Relaxed structures from a DFT study of Cl at the Σ13 (431)[-111] symmetric tilt grain boundary in fcc Cu

They can include metastable forms and reference structures, such as a clean host or a free molecule. Learned potentials proposed many of the starting structures, and made any amorphous part.

A bicrystal and its third vector (ClCu203), relaxed in r2SCAN:
204
Lattice="8.2576 5.2632 0.0001 -2.0644 10.5264 0.0001 0.0002 0.0002 24.4874" pbc="T T T"
Cu -0.003 1.446 -0.001
Cu 4.108 2.832 -0.001
Cu 4.058 5.261 0
Cu 2.067 6.717 -0.001
Cu -0.018 8.091 -0.002
Cu 6.171 8.094 -0.001
Cu 3.868 9.458 -0.001
Cu -0.07 10.52 0
Cu 6.126 10.523 0
Cu 4.131 11.98 -0.001
Cu 0.028 5.761 1.168
Cu 6.216 5.76 1.167
Cu 2.09 11.026 1.168
Cu 2.097 2.023 1.319
Cu 4.164 7.29 1.322
Cu 6.228 12.551 1.322
Cu -0.04 3.344 1.586
Cu 2.029 8.607 1.597
Cu 4.093 13.871 1.594
Cu 4.14 4.703 2.216
Cu 0.011 9.958 2.216
Cu 6.203 9.961 2.216
Cu 0.058 0.895 2.394
Cu 2.125 6.164 2.396
Cu 4.187 11.427 2.397
Cu 0.02 7.593 2.759
Cu 6.212 7.592 2.762
Cu 2.084 12.862 2.755
Cu 2.037 3.756 3.065
Cu 4.102 9.017 3.077
Cu 6.166 14.277 3.076
Cu 0.023 5.144 3.517
Cu 6.217 5.148 3.518
Cu 2.087 10.41 3.517
Cu 2.091 1.336 3.805
Cu 4.156 6.601 3.814
Cu 6.218 11.859 3.811
Cu 0.005 2.728 4.132
Cu 2.071 7.993 4.146
Cu 4.134 13.256 4.142
Cu 4.123 4.139 4.567
Cu -0.005 9.394 4.57
Cu 6.184 9.39 4.569
Cu 0.018 0.303 4.862
Cu 2.082 5.569 4.865
Cu 4.144 10.83 4.87
Cu 0.017 6.98 5.221
Cu 6.209 6.979 5.237
Cu 2.081 12.251 5.218
Cu 2.059 3.14 5.562
Cu 4.121 8.4 5.58
Cu 6.188 13.657 5.573
Cu -0.002 4.538 5.94
Cu 6.196 4.545 5.94
Cu 2.066 9.81 5.944
Cu 4.136 5.983 6.275
Cu 0.007 11.245 6.262
Cu 6.198 11.23 6.267
Cu 0.009 2.122 6.621
Cu 2.076 7.39 6.633
Cu 4.139 12.649 6.632
Cu 4.125 3.549 6.981
Cu -0.005 8.8 6.991
Cu 6.176 8.792 7
Cu 2.052 4.962 7.332
Cu 4.117 10.219 7.348
Cu 6.189 15.482 7.326
Cu 0.011 6.382 7.646
Cu 2.079 11.658 7.647
Cu 6.205 6.378 7.683
Cu 2.066 2.546 8.031
Cu 6.203 13.038 8.043
Cu 4.122 7.796 8.074
Cu -0.034 3.919 8.392
Cu 2.045 9.192 8.406
Cu 4.128 14.446 8.394
Cu 4.093 5.379 8.706
Cu -0.013 10.647 8.688
Cu 6.175 10.632 8.699
Cu 0.012 1.495 9.122
Cu 2.076 6.78 9.131
Cu 4.176 12.037 9.136
Cu 4.152 2.948 9.432
Cu -0.008 8.194 9.456
Cu 6.164 8.171 9.486
Cu 1.985 4.376 9.793
Cu 4.074 9.623 9.821
Cu 6.171 14.845 9.762
Cu 6.11 5.739 10.035
Cu -0.019 5.834 10.015
Cu 2.085 11.086 10.006
Cu 2.162 1.959 10.478
Cu 4.114 7.191 10.618
Cu 6.224 12.462 10.61
Cu -0.028 3.285 10.852
Cu 2.018 8.51 10.91
Cu 4.078 13.765 10.915
Cu 4.006 4.736 11.068
Cu -0.01 10.039 11.051
Cu 6.145 10.069 11.06
Cu 0.702 1.293 12.242
Cu 2.011 3.731 12.243
Cu 0.046 5.256 12.244
Cl 6.8 5.704 12.244
Cu 2.311 6.312 12.242
Cu 0.035 7.684 12.243
Cu 6.158 7.907 12.244
Cu 4.075 9.116 12.243
Cu 2.113 10.554 12.244
Cu 4.384 11.643 12.24
Cu 2.086 12.977 12.243
Cu 6.249 14.288 12.243
Cu 4.005 4.735 13.418
Cu -0.011 10.039 13.435
Cu 6.144 10.07 13.427
Cu -0.028 3.285 13.635
Cu 2.017 8.509 13.577
Cu 4.078 13.763 13.571
Cu 4.113 7.191 13.868
Cu 6.223 12.462 13.876
Cu 2.161 1.959 14.009
Cu 6.11 5.739 14.451
Cu -0.02 5.834 14.472
Cu 2.084 11.085 14.481
Cu 1.984 4.376 14.693
Cu 4.072 9.622 14.665
Cu 6.17 14.845 14.724
Cu -0.009 8.194 15.03
Cu 6.163 8.171 15
Cu 4.151 2.948 15.055
Cu 0.011 1.494 15.365
Cu 2.075 6.78 15.355
Cu 4.174 12.036 15.351
Cu 4.092 5.379 15.78
Cu -0.014 10.647 15.799
Cu 6.173 10.631 15.787
Cu -0.035 3.918 16.094
Cu 2.044 9.191 16.081
Cu 4.126 14.445 16.092
Cu 4.121 7.795 16.412
Cu 6.201 13.038 16.444
Cu 2.065 2.545 16.456
Cu 0.01 6.381 16.841
Cu 6.203 6.377 16.804
Cu 2.077 11.657 16.84
Cu 4.115 10.219 17.139
Cu 2.051 4.961 17.154
Cu 6.187 15.482 17.16
Cu 4.124 3.548 17.505
Cu -0.006 8.799 17.495
Cu 6.175 8.791 17.487
Cu 0.008 2.121 17.865
Cu 2.075 7.389 17.853
Cu 4.138 12.649 17.854
Cu 4.135 5.982 18.211
Cu 0.006 11.244 18.224
Cu 6.197 11.229 18.22
Cu -0.003 4.537 18.546
Cu 6.195 4.545 18.547
Cu 2.064 9.809 18.543
Cu 2.058 3.14 18.925
Cu 4.12 8.399 18.906
Cu 6.186 13.657 18.913
Cu 6.207 6.978 19.249
Cu 0.016 6.979 19.265
Cu 2.08 12.25 19.269
Cu 0.017 0.302 19.624
Cu 2.081 5.568 19.621
Cu 4.143 10.83 19.617
Cu 4.121 4.139 19.92
Cu -0.007 9.394 19.917
Cu 6.183 9.39 19.918
Cu 2.07 7.992 20.34
Cu 4.133 13.256 20.345
Cu 0.004 2.727 20.354
Cu 2.089 1.335 20.681
Cu 4.154 6.6 20.673
Cu 6.217 11.858 20.675
Cu 0.022 5.143 20.969
Cu 6.215 5.148 20.968
Cu 2.086 10.41 20.969
Cu 2.036 3.756 21.421
Cu 4.101 9.016 21.409
Cu 6.165 14.277 21.41
Cu 0.019 7.593 21.727
Cu 6.211 7.592 21.724
Cu 2.083 12.862 21.732
Cu 0.057 0.894 22.092
Cu 2.124 6.164 22.09
Cu 4.186 11.427 22.089
Cu 4.138 4.703 22.271
Cu 0.009 9.958 22.272
Cu 6.202 9.96 22.27
Cu -0.041 3.343 22.899
Cu 2.029 8.607 22.888
Cu 4.092 13.871 22.892
Cu 2.096 2.022 23.167
Cu 4.164 7.289 23.164
Cu 6.228 12.55 23.163
Cu 0.028 5.76 23.318
Cu 6.216 5.76 23.319
Cu 2.089 11.025 23.319
Cu 1.808 4.195 24.485
Cu 5.934 14.717 24.485

A bicrystal and its third vector (ClCu67), relaxed in r2SCAN:
68
Lattice="6.1932 0 -0.0012 2.0644 5.2632 -0.0011 -0.0047 -0.0035 24.6434" pbc="T T T"
Cu 1.976 0.008 0.003
Cu 6.18 1.463 0.001
Cu 4.099 2.841 -0.003
Cu 4.143 0.503 1.169
Cu 2.093 2.034 1.322
Cu 6.152 3.348 1.596
Cu 4.135 4.696 2.214
Cu 6.248 0.898 2.393
Cu 4.146 2.329 2.766
Cu 2.034 3.754 3.075
Cu 6.214 5.147 3.518
Cu 2.09 1.333 3.808
Cu 6.197 2.728 4.136
Cu 4.124 4.129 4.567
Cu 6.211 0.306 4.861
Cu 4.145 1.714 5.24
Cu 2.06 3.136 5.563
Cu 6.196 4.544 5.944
Cu 2.074 0.708 6.267
Cu 6.203 2.125 6.621
Cu 4.128 3.537 6.993
Cu 2.061 4.961 7.323
Cu 4.141 1.114 7.689
Cu 2.073 2.527 8.017
Cu 6.184 3.919 8.397
Cu 2.044 0.107 8.711
Cu 6.201 1.5 9.116
Cu 4.144 2.933 9.481
Cu 2.032 4.335 9.753
Cu 4.078 0.492 10.055
Cu 2.099 1.957 10.47
Cu 6.171 3.295 10.876
Cu 4.005 4.79 11.109
Cl 4.686 0.414 12.331
Cu 0.676 1.358 12.316
Cu 4.23 2.659 12.303
Cu 2.045 3.624 12.325
Cu 3.994 4.78 13.535
Cu 6.159 3.284 13.767
Cu 2.086 1.949 14.175
Cu 4.064 0.48 14.595
Cu 2.02 4.325 14.894
Cu 4.133 2.924 15.164
Cu 6.188 1.491 15.531
Cu 2.03 0.098 15.933
Cu 6.171 3.908 16.251
Cu 2.061 2.516 16.628
Cu 4.128 1.104 16.957
Cu 2.048 4.951 17.322
Cu 4.114 3.527 17.653
Cu 6.19 2.114 18.025
Cu 2.061 0.697 18.378
Cu 6.183 4.533 18.702
Cu 2.046 3.125 19.081
Cu 4.132 1.704 19.405
Cu 6.197 0.295 19.784
Cu 4.11 4.119 20.08
Cu 6.184 2.717 20.509
Cu 2.076 1.322 20.837
Cu 6.199 5.137 21.127
Cu 2.02 3.743 21.57
Cu 4.132 2.319 21.877
Cu 6.233 0.887 22.252
Cu 4.12 4.685 22.435
Cu 6.139 3.338 23.045
Cu 2.08 2.022 23.321
Cu 4.13 0.494 23.476
Cu 1.784 4.198 24.634
